Relaxed structures: P63/mcm Mn5Ge3(0001) on P-3m1 SnS2(0001)

1 cell of Mn5Ge3(0001) on 4 of SnS2(0001), with [2-1-10] along [11-20]; the film is strained by +2.3% and +2.3% in the plane and −2.5% along its normal. The learned potential PET-MAD placed the film on the substrate, for up to three pairs of terminations. DFT then relaxed up to 6 Å on each side of the interface, with the rest of the substrate held and the rest of the film rigid, and the same atoms of each slab alone.

The interface (15 Ge, 25 Mn, 32 S and 16 Sn atoms), relaxed in r2SCAN+rVV10:
88
Lattice="7.3279 0 0 -3.6639 6.3461 0 0 0 48" pbc="T T F"
S 1.834 1.06 7.143
S 5.498 1.06 7.143
S 0.002 4.234 7.143
S 3.666 4.234 7.143
Sn 0.002 0.003 8.608
Sn 3.666 0.003 8.608
Sn -1.83 3.176 8.608
Sn 1.834 3.176 8.608
S 0 2.118 10.071
S 3.664 2.118 10.071
S -1.832 5.291 10.071
S 1.832 5.291 10.071
S 1.832 1.058 13.068
S 5.496 1.058 13.068
S 0 4.231 13.068
S 3.664 4.231 13.068
Sn 0 0 14.532
Sn 3.664 0 14.532
Sn -1.832 3.173 14.532
Sn 1.832 3.173 14.532
S 0 2.115 15.996
S 3.664 2.115 15.996
S -1.832 5.288 15.996
S 1.832 5.288 15.996
S 1.832 1.058 18.996
S 5.496 1.058 18.996
S 0 4.231 18.996
S 3.664 4.231 18.996
Sn 0 0 20.46
Sn 3.664 0 20.46
Sn -1.832 3.173 20.46
Sn 1.832 3.173 20.46
S 0 2.115 21.924
S 3.664 2.115 21.924
S -1.832 5.288 21.924
S 1.832 5.288 21.924
S 5.467 1.004 24.928
S 1.799 1.11 24.927
S 3.725 4.235 24.929
S 0 4.231 24.974
Sn -0.001 0.002 26.388
Sn 3.605 0.022 26.412
Sn 5.508 3.112 26.412
Sn 1.879 3.214 26.412
S 0.716 2.125 29.542
S -2.188 4.662 29.54
S 1.461 5.908 29.542
Mn 7.325 0.001 30.255
Mn -0.004 4.232 30.288
S 3.66 2.115 30.377
Mn 4.581 0.529 31.703
Mn 1.826 2.115 31.703
Mn 4.574 3.705 31.7
Ge -0.783 2.115 31.856
Ge 2.218 4.615 31.856
Ge -1.447 5.965 31.86
Mn 7.323 0.001 32.973
Mn -0.003 4.23 32.975
Ge 0.784 2.116 34.248
Ge -2.228 4.609 34.247
Ge 1.434 5.971 34.248
Mn 2.777 0.587 34.309
Mn 5.431 2.116 34.309
Mn 2.776 3.65 34.308
Mn 7.323 0.001 35.48
Mn -0.003 4.231 35.479
Mn 4.544 0.584 36.744
Ge -0.774 2.115 36.744
Mn 1.892 2.115 36.744
Mn 4.544 3.647 36.744
Ge 2.213 4.621 36.744
Ge -1.451 5.956 36.744
Mn 7.324 0 37.958
Mn -0.004 4.231 37.958
Mn 2.776 0.584 39.172
Ge 0.767 2.115 39.172
Mn 5.428 2.115 39.172
Mn 2.776 3.647 39.172
Ge -2.221 4.621 39.172
Ge 1.443 5.956 39.172
Mn 7.324 0 40.386
Mn -0.004 4.231 40.386
Mn 4.544 0.584 41.601
Ge -0.774 2.115 41.601
Mn 1.892 2.115 41.601
Mn 4.544 3.647 41.601
Ge 2.213 4.621 41.601
Ge -1.451 5.956 41.601

The strained slab of P63/mcm Mn5Ge3(0001) alone (15 Ge and 25 Mn atoms), relaxed in r2SCAN+rVV10:
40
Lattice="7.3279 0 0 -3.6639 6.3461 0 0 0 24" pbc="T T F"
Mn 7.31 0.012 6.18
Mn -0.013 4.239 6.18
Ge -0.848 2.127 7.324
Ge 2.233 4.58 7.323
Ge -1.432 6.018 7.32
Mn 4.577 0.519 7.743
Mn 1.79 2.127 7.741
Mn 4.573 3.728 7.75
Mn 7.316 0.012 8.793
Mn -0.015 4.246 8.793
Mn 2.763 0.593 10.102
Ge 0.755 2.13 10.122
Mn 5.435 2.129 10.108
Mn 2.757 3.676 10.104
Ge -2.229 4.638 10.124
Ge 1.434 5.968 10.123
Mn 7.313 0.012 11.35
Mn -0.015 4.243 11.35
Mn 4.533 0.595 12.607
Ge -0.786 2.127 12.607
Mn 1.88 2.127 12.607
Mn 4.533 3.658 12.607
Ge 2.202 4.632 12.607
Ge -1.462 5.967 12.607
Mn 7.313 0.011 13.821
Mn -0.015 4.242 13.821
Mn 2.764 0.595 15.035
Ge 0.755 2.127 15.035
Mn 5.417 2.127 15.035
Mn 2.765 3.658 15.035
Ge -2.232 4.632 15.035
Ge 1.431 5.967 15.035
Mn 7.313 0.011 16.25
Mn -0.015 4.242 16.25
Mn 4.533 0.595 17.464
Ge -0.786 2.127 17.464
Mn 1.88 2.127 17.464
Mn 4.533 3.658 17.464
Ge 2.202 4.632 17.464
Ge -1.462 5.967 17.464

The interface (15 Ge, 25 Mn, 32 S and 16 Sn atoms), relaxed in r2SCAN+rVV10:
88
Lattice="7.3279 0 0 -3.6639 6.3461 0 0 0 48" pbc="T T F"
S 1.834 1.06 6.664
S 5.498 1.06 6.664
S 0.002 4.234 6.664
S 3.666 4.234 6.664
Sn 0.002 0.003 8.128
Sn 3.666 0.003 8.128
Sn -1.83 3.176 8.128
Sn 1.834 3.176 8.128
S 0 2.118 9.592
S 3.664 2.118 9.592
S -1.832 5.291 9.592
S 1.832 5.291 9.592
S 1.832 1.058 12.589
S 5.496 1.058 12.589
S 0 4.231 12.589
S 3.664 4.231 12.589
Sn 0 0 14.053
Sn 3.664 0 14.053
Sn -1.832 3.173 14.053
Sn 1.832 3.173 14.053
S 0 2.115 15.516
S 3.664 2.115 15.516
S -1.832 5.288 15.516
S 1.832 5.288 15.516
S 1.832 1.058 18.517
S 5.496 1.058 18.517
S 0 4.231 18.517
S 3.664 4.231 18.517
Sn 0 0 19.981
Sn 3.664 0 19.981
Sn -1.832 3.173 19.981
Sn 1.832 3.173 19.981
S 0 2.115 21.444
S 3.664 2.115 21.444
S -1.832 5.288 21.444
S 1.832 5.288 21.444
S 1.814 1.033 24.449
S 5.485 1.086 24.449
S 0.031 4.226 24.449
S 3.664 4.23 24.507
Sn 7.298 0.027 25.936
Sn 1.823 3.133 25.936
Sn -1.792 3.185 25.935
Sn 0.001 6.345 25.913
S 4.094 1.972 28.962
S 1.491 4.989 28.966
S -1.923 5.733 28.965
Mn 3.662 4.231 29.376
S -0.001 2.111 29.5
Mn 0.898 0.533 30.898
Ge 2.909 2.099 30.924
Mn 5.511 2.133 30.895
Mn 0.924 3.677 30.897
Ge -1.44 4.641 30.925
Ge 2.199 5.949 30.927
Mn 3.665 4.229 32.105
Mn 0.003 6.345 32.104
Ge 4.445 2.131 33.386
Ge 1.461 4.607 33.385
Ge -2.232 5.954 33.385
Mn 6.457 0.614 33.466
Mn 1.748 2.109 33.467
Mn -0.862 3.629 33.465
Mn 3.668 4.23 34.617
Mn 0.002 6.345 34.639
Mn 0.888 0.582 35.902
Ge 2.897 2.114 35.902
Mn 5.563 2.114 35.902
Mn 0.888 3.645 35.902
Ge -1.443 4.619 35.902
Ge 2.221 5.954 35.902
Mn 3.668 4.229 37.117
Mn 0.004 6.345 37.117
Mn 6.447 0.582 38.331
Mn 1.772 2.114 38.331
Ge 4.438 2.114 38.331
Mn -0.881 3.645 38.331
Ge 1.45 4.619 38.331
Ge -2.214 5.954 38.331
Mn 3.668 4.229 39.545
Mn 0.004 6.345 39.545
Mn 0.888 0.582 40.759
Ge 2.897 2.114 40.759
Mn 5.563 2.114 40.759
Mn 0.888 3.645 40.759
Ge -1.443 4.619 40.759
Ge 2.221 5.954 40.759
Mn 3.668 4.229 41.973

The strained slab of P63/mcm Mn5Ge3(0001) alone (15 Ge and 25 Mn atoms), relaxed in r2SCAN+rVV10:
40
Lattice="7.3279 0 0 -3.6639 6.3461 0 0 0 25.6" pbc="T T F"
Mn 3.677 4.215 6.41
Ge 2.877 2.096 7.573
Ge -1.414 4.584 7.571
Ge 2.24 5.968 7.569
Mn 0.919 0.513 7.925
Mn 5.516 2.111 7.926
Mn 0.932 3.675 7.926
Mn 0.014 6.332 8.831
Mn 3.676 4.219 9.059
Mn 6.45 0.551 10.302
Mn 1.808 2.106 10.305
Ge 4.455 2.104 10.306
Mn -0.889 3.654 10.303
Ge 1.457 4.6 10.304
Ge -2.211 5.948 10.305
Mn 0.012 6.331 11.508
Mn 3.674 4.216 11.55
Mn 0.894 0.567 12.8
Ge 2.904 2.099 12.8
Mn 5.569 2.099 12.8
Mn 0.894 3.63 12.8
Ge -1.437 4.604 12.8
Ge 2.227 5.939 12.8
Mn 3.674 4.214 14.014
Mn 0.01 6.33 14.014
Mn 6.454 0.567 15.228
Mn 1.779 2.099 15.228
Ge 4.445 2.099 15.228
Mn -0.874 3.63 15.228
Ge 1.457 4.604 15.228
Ge -2.207 5.939 15.228
Mn 3.674 4.214 16.442
Mn 0.01 6.33 16.442
Mn 0.894 0.567 17.657
Ge 2.904 2.099 17.657
Mn 5.569 2.099 17.657
Mn 0.894 3.63 17.657
Ge -1.437 4.604 17.657
Ge 2.227 5.939 17.657
Mn 3.674 4.214 18.871
